Relaxed structures: Fm-3m Pd(110) on I-42d ZnSnP2(110)

4 cells of Pd(110) on 1 of ZnSnP2(110), with [1-11] along [1-11]; the film is strained by +2.4% and +2.2% in the plane and −1.8% along its normal. The learned potential PET-MAD placed the film on the substrate, for up to three pairs of terminations. DFT then relaxed up to 6 Å on each side of the interface, with the rest of the substrate held and the rest of the film rigid, and the same atoms of each slab alone.

The interface (P24Pd36Sn12Zn12), relaxed in r2SCAN+rVV10:
84
Lattice="6.9057 0 0 -2.3148 6.5062 0 0 0 48" pbc="T T F"
P 1.235 3.892 6.848
P 5.887 0.788 6.912
Zn -0.829 3.083 7.506
Sn 1.399 6.217 7.472
Zn 2.241 3.29 8.944
P 4.525 3.985 8.999
Sn -2.284 6.495 9.059
P 2.356 0.92 9.169
P 1.199 4.122 10.958
Sn 5.744 3.244 11.075
Zn 1.151 6.502 11.084
P 5.72 0.732 11.157
P 2.25 0.742 12.97
Zn 0 0 13.058
Sn 2.296 3.253 13.058
P 4.646 4.138 13.145
Sn 3.453 0 15.048
P 5.803 0.884 14.961
Zn -1.157 3.253 15.048
P 1.093 3.995 15.135
Sn 0 0 17.039
Zn 2.296 3.253 17.039
P 4.546 3.995 16.952
P 2.351 0.884 17.126
P 1.193 4.138 18.943
Zn 3.453 0 19.03
Sn -1.157 3.253 19.03
P 5.703 0.742 19.117
P 2.25 0.742 20.933
Zn 0 0 21.02
Sn 2.296 3.253 21.02
P 4.646 4.138 21.108
P 5.803 0.884 22.924
Sn 3.453 0 23.011
Zn -1.157 3.253 23.011
P 1.093 3.995 23.098
P 4.525 3.944 24.911
Sn -2.255 6.442 24.911
Zn 2.266 3.244 25.012
P 2.386 0.865 25.154
P 5.742 0.705 26.914
P 1.102 4.09 26.903
Sn 5.612 3.258 27.101
Zn 1.144 6.436 27.128
Zn 0.341 0.446 28.648
Sn 2.01 3.252 29.093
Pd 4.608 3.397 29.547
Pd 2.694 0.603 29.662
P 5.014 1.103 29.817
P -1.078 5.255 30.186
Pd 2.827 5.435 30.447
Pd 0.072 2.273 30.519
Pd 2.583 2.981 31.745
Pd 0.439 4.753 31.718
Pd -1.958 6.41 31.864
Pd 4.81 1.425 31.98
Pd 4.955 3.914 33.099
Pd 2.609 0.606 33.23
Pd 0.338 2.293 33.242
Pd 2.638 5.467 33.229
Pd 2.681 3.057 34.507
Pd 0.341 4.693 34.531
Pd 4.967 1.446 34.587
Pd -1.969 6.311 34.566
Pd 2.67 0.618 35.921
Pd 0.365 2.244 35.921
Pd 4.966 3.871 35.921
Pd 2.66 5.497 35.921
Pd 4.972 1.432 37.239
Pd 2.667 3.059 37.239
Pd 0.362 4.685 37.239
Pd -1.944 6.312 37.239
Pd 2.676 0.619 38.577
Pd 0.371 2.245 38.577
Pd 4.971 3.872 38.577
Pd 2.666 5.499 38.577
Pd 4.978 1.43 39.974
Pd 2.673 3.057 39.974
Pd 0.368 4.684 39.974
Pd -1.937 6.31 39.974
Pd 2.678 0.617 41.191
Pd 0.373 2.243 41.191
Pd 4.974 3.87 41.191
Pd 2.669 5.496 41.191

The strained slab of Fm-3m Pd(110) alone (Pd36), relaxed in r2SCAN+rVV10:
36
Lattice="6.9057 0 0 -2.3148 6.5062 0 0 0 24" pbc="T T F"
Pd 2.674 0.589 6.736
Pd 0.369 2.215 6.736
Pd 4.97 3.842 6.736
Pd 2.664 5.468 6.736
Pd 4.973 1.402 7.915
Pd 2.668 3.029 7.915
Pd 0.363 4.655 7.915
Pd -1.942 6.282 7.915
Pd 2.67 0.589 9.34
Pd 0.365 2.216 9.34
Pd 4.966 3.842 9.34
Pd 2.661 5.469 9.34
Pd 4.969 1.403 10.653
Pd 2.664 3.029 10.653
Pd 0.359 4.656 10.653
Pd -1.946 6.282 10.653
Pd 2.668 0.589 12.009
Pd 0.363 2.216 12.009
Pd 4.964 3.842 12.009
Pd 2.659 5.469 12.009
Pd 4.97 1.404 13.327
Pd 2.665 3.031 13.327
Pd 0.36 4.657 13.327
Pd -1.945 6.284 13.327
Pd 2.674 0.591 14.665
Pd 0.369 2.217 14.665
Pd 4.969 3.844 14.665
Pd 2.664 5.471 14.665
Pd 4.976 1.402 16.063
Pd 2.671 3.029 16.063
Pd 0.366 4.655 16.063
Pd -1.939 6.282 16.063
Pd 2.676 0.588 17.28
Pd 0.371 2.215 17.28
Pd 4.972 3.841 17.28
Pd 2.667 5.468 17.28
